Relaxed structures: P-3m1 CaI2(0001) on P42/mnm TiO2(100)

4 cells of CaI2(0001) on 5 of TiO2(100), with [11-20] along [010]; the film is strained by +2.6% and −4.6% in the plane and +1.1% along its normal. The learned potential PET-MAD placed the film on the substrate, for up to three pairs of terminations. DFT then relaxed up to 6 Å on each side of the interface, with the rest of the substrate held and the rest of the film rigid, and the same atoms of each slab alone.

The interface (12 Ca, 24 I, 80 O and 40 Ti atoms), relaxed in r2SCAN+rVV10:
156
Lattice="0 4.5875 0 -14.787 0 0 0 0 51.84" pbc="T T F"
O -11.831 1.715 6.614
O -8.874 1.715 6.614
O -5.917 1.715 6.614
O -2.959 1.715 6.614
O -0.002 1.715 6.614
Ti -13.312 2.211 7.589
Ti -10.354 2.211 7.589
Ti -7.397 2.211 7.589
Ti -4.44 2.211 7.589
Ti -1.482 2.211 7.589
O -14.784 3.413 8.37
O -11.827 3.413 8.37
O -8.87 3.413 8.37
O -5.912 3.413 8.37
O -2.955 3.413 8.37
O -13.307 1.005 8.957
O -10.35 1.005 8.957
O -7.393 1.005 8.957
O -4.435 1.005 8.957
O -1.478 1.005 8.957
Ti -11.839 4.555 9.83
Ti -8.882 4.555 9.83
Ti -5.924 4.555 9.83
Ti -2.967 4.555 9.83
Ti -0.01 4.555 9.83
O -13.309 3.74 10.725
O -10.352 3.74 10.725
O -7.394 3.74 10.725
O -4.437 3.74 10.725
O -1.479 3.74 10.725
O -11.829 1.45 11.239
O -8.872 1.45 11.239
O -5.914 1.45 11.239
O -2.957 1.45 11.239
O 0 1.45 11.239
Ti -13.308 2.294 12.144
Ti -10.351 2.294 12.144
Ti -7.394 2.294 12.144
Ti -4.436 2.294 12.144
Ti -1.479 2.294 12.144
O -11.83 3.192 13.042
O -8.872 3.192 13.042
O -5.915 3.192 13.042
O -2.957 3.192 13.042
O 0 3.192 13.042
O -13.308 0.898 13.54
O -10.351 0.898 13.54
O -7.394 0.898 13.54
O -4.436 0.898 13.54
O -1.479 0.898 13.54
Ti -11.83 0 14.438
Ti -8.872 0 14.438
Ti -5.915 0 14.438
Ti -2.957 0 14.438
Ti 0 0 14.438
O -13.308 3.689 15.336
O -10.351 3.689 15.336
O -7.394 3.689 15.336
O -4.436 3.689 15.336
O -1.479 3.689 15.336
O -11.83 1.396 15.833
O -8.872 1.396 15.833
O -5.915 1.396 15.833
O -2.957 1.396 15.833
O 0 1.396 15.833
Ti -13.308 2.294 16.731
Ti -10.351 2.294 16.731
Ti -7.394 2.294 16.731
Ti -4.436 2.294 16.731
Ti -1.479 2.294 16.731
O -11.83 3.192 17.629
O -8.872 3.192 17.629
O -5.915 3.192 17.629
O -2.957 3.192 17.629
O 0 3.192 17.629
O -13.308 0.898 18.127
O -10.351 0.898 18.127
O -7.394 0.898 18.127
O -4.436 0.898 18.127
O -1.479 0.898 18.127
Ti -11.83 0 19.025
Ti -8.872 0 19.025
Ti -5.915 0 19.025
Ti -2.957 0 19.025
Ti 0 0 19.025
O -13.308 3.73 19.919
O -10.349 3.729 19.924
O -7.393 3.732 19.925
O -4.436 3.732 19.925
O -1.48 3.729 19.924
O -11.824 1.431 20.443
O -8.873 1.434 20.447
O -5.915 1.436 20.445
O -2.957 1.434 20.448
O -0.006 1.431 20.444
Ti -13.308 2.262 21.33
Ti -10.348 2.267 21.339
Ti -7.393 2.263 21.341
Ti -4.436 2.264 21.341
Ti -1.481 2.266 21.339
O -11.831 3.303 22.186
O -8.869 3.303 22.2
O -5.915 3.3 22.203
O -2.96 3.303 22.2
O 0.001 3.303 22.186
O -13.308 1.112 22.777
O -10.348 1.11 22.8
O -7.393 1.105 22.79
O -4.437 1.105 22.79
O -1.481 1.11 22.801
Ti -11.826 4.505 23.564
Ti -8.877 4.5 23.586
Ti -5.915 4.507 23.578
Ti -2.953 4.499 23.587
Ti -0.003 4.505 23.564
O -13.308 4.012 24.53
O -10.36 3.961 24.53
O -1.469 3.96 24.53
O -7.394 4.004 24.554
O -4.436 4.003 24.553
I -9.604 0.975 27.572
I -2.227 0.976 27.557
I -5.899 3.211 27.61
I -13.279 3.195 27.653
Ca -12.111 0.921 29.421
Ca -4.73 0.933 29.387
Ca -8.423 3.252 29.366
Ca -1.044 3.251 29.361
I -14.665 0.947 31.166
I -7.256 0.95 31.168
I -10.92 3.225 31.195
I -3.547 3.234 31.174
I -9.827 0.944 34.612
I -2.433 0.944 34.612
I -13.524 3.238 34.612
I -6.13 3.238 34.612
Ca -12.329 0.944 36.413
Ca -4.936 0.944 36.413
Ca -8.632 3.238 36.413
Ca -1.239 3.238 36.413
I -7.439 0.945 38.212
I -0.045 0.945 38.212
I -11.135 3.238 38.212
I -3.742 3.238 38.212
I -9.996 0.941 41.662
I -2.603 0.941 41.662
I -13.693 3.235 41.662
I -6.299 3.235 41.662
Ca -12.511 0.94 43.457
Ca -5.117 0.94 43.457
Ca -8.814 3.234 43.457
Ca -1.421 3.234 43.457
I -7.637 0.94 45.248
I -0.243 0.94 45.248
I -11.333 3.234 45.248
I -3.94 3.234 45.248

The strained slab of P-3m1 CaI2(0001) alone (12 Ca and 24 I atoms), relaxed in r2SCAN+rVV10:
36
Lattice="0 4.5875 0 -14.787 0 0 0 0 30.72" pbc="T T F"
I -9.599 0.938 6.518
I -2.205 0.938 6.518
I -13.295 3.231 6.518
I -5.902 3.231 6.518
Ca -12.113 0.937 8.311
Ca -4.72 0.937 8.311
Ca -8.417 3.231 8.311
Ca -1.023 3.231 8.311
I -14.631 0.938 10.106
I -7.238 0.938 10.106
I -10.934 3.232 10.106
I -3.541 3.232 10.106
I -9.809 0.937 13.565
I -2.416 0.937 13.565
I -13.506 3.231 13.565
I -6.112 3.231 13.565
Ca -12.311 0.937 15.366
Ca -4.918 0.937 15.366
Ca -8.615 3.231 15.366
Ca -1.221 3.231 15.366
I -7.421 0.937 17.166
I -0.027 0.937 17.166
I -11.118 3.231 17.166
I -3.724 3.231 17.166
I -9.978 0.934 20.615
I -2.585 0.934 20.615
I -13.675 3.228 20.615
I -6.282 3.228 20.615
Ca -12.493 0.933 22.411
Ca -5.1 0.933 22.411
Ca -8.796 3.227 22.411
Ca -1.403 3.227 22.411
I -7.619 0.933 24.202
I -0.226 0.933 24.202
I -11.316 3.227 24.202
I -3.922 3.227 24.202
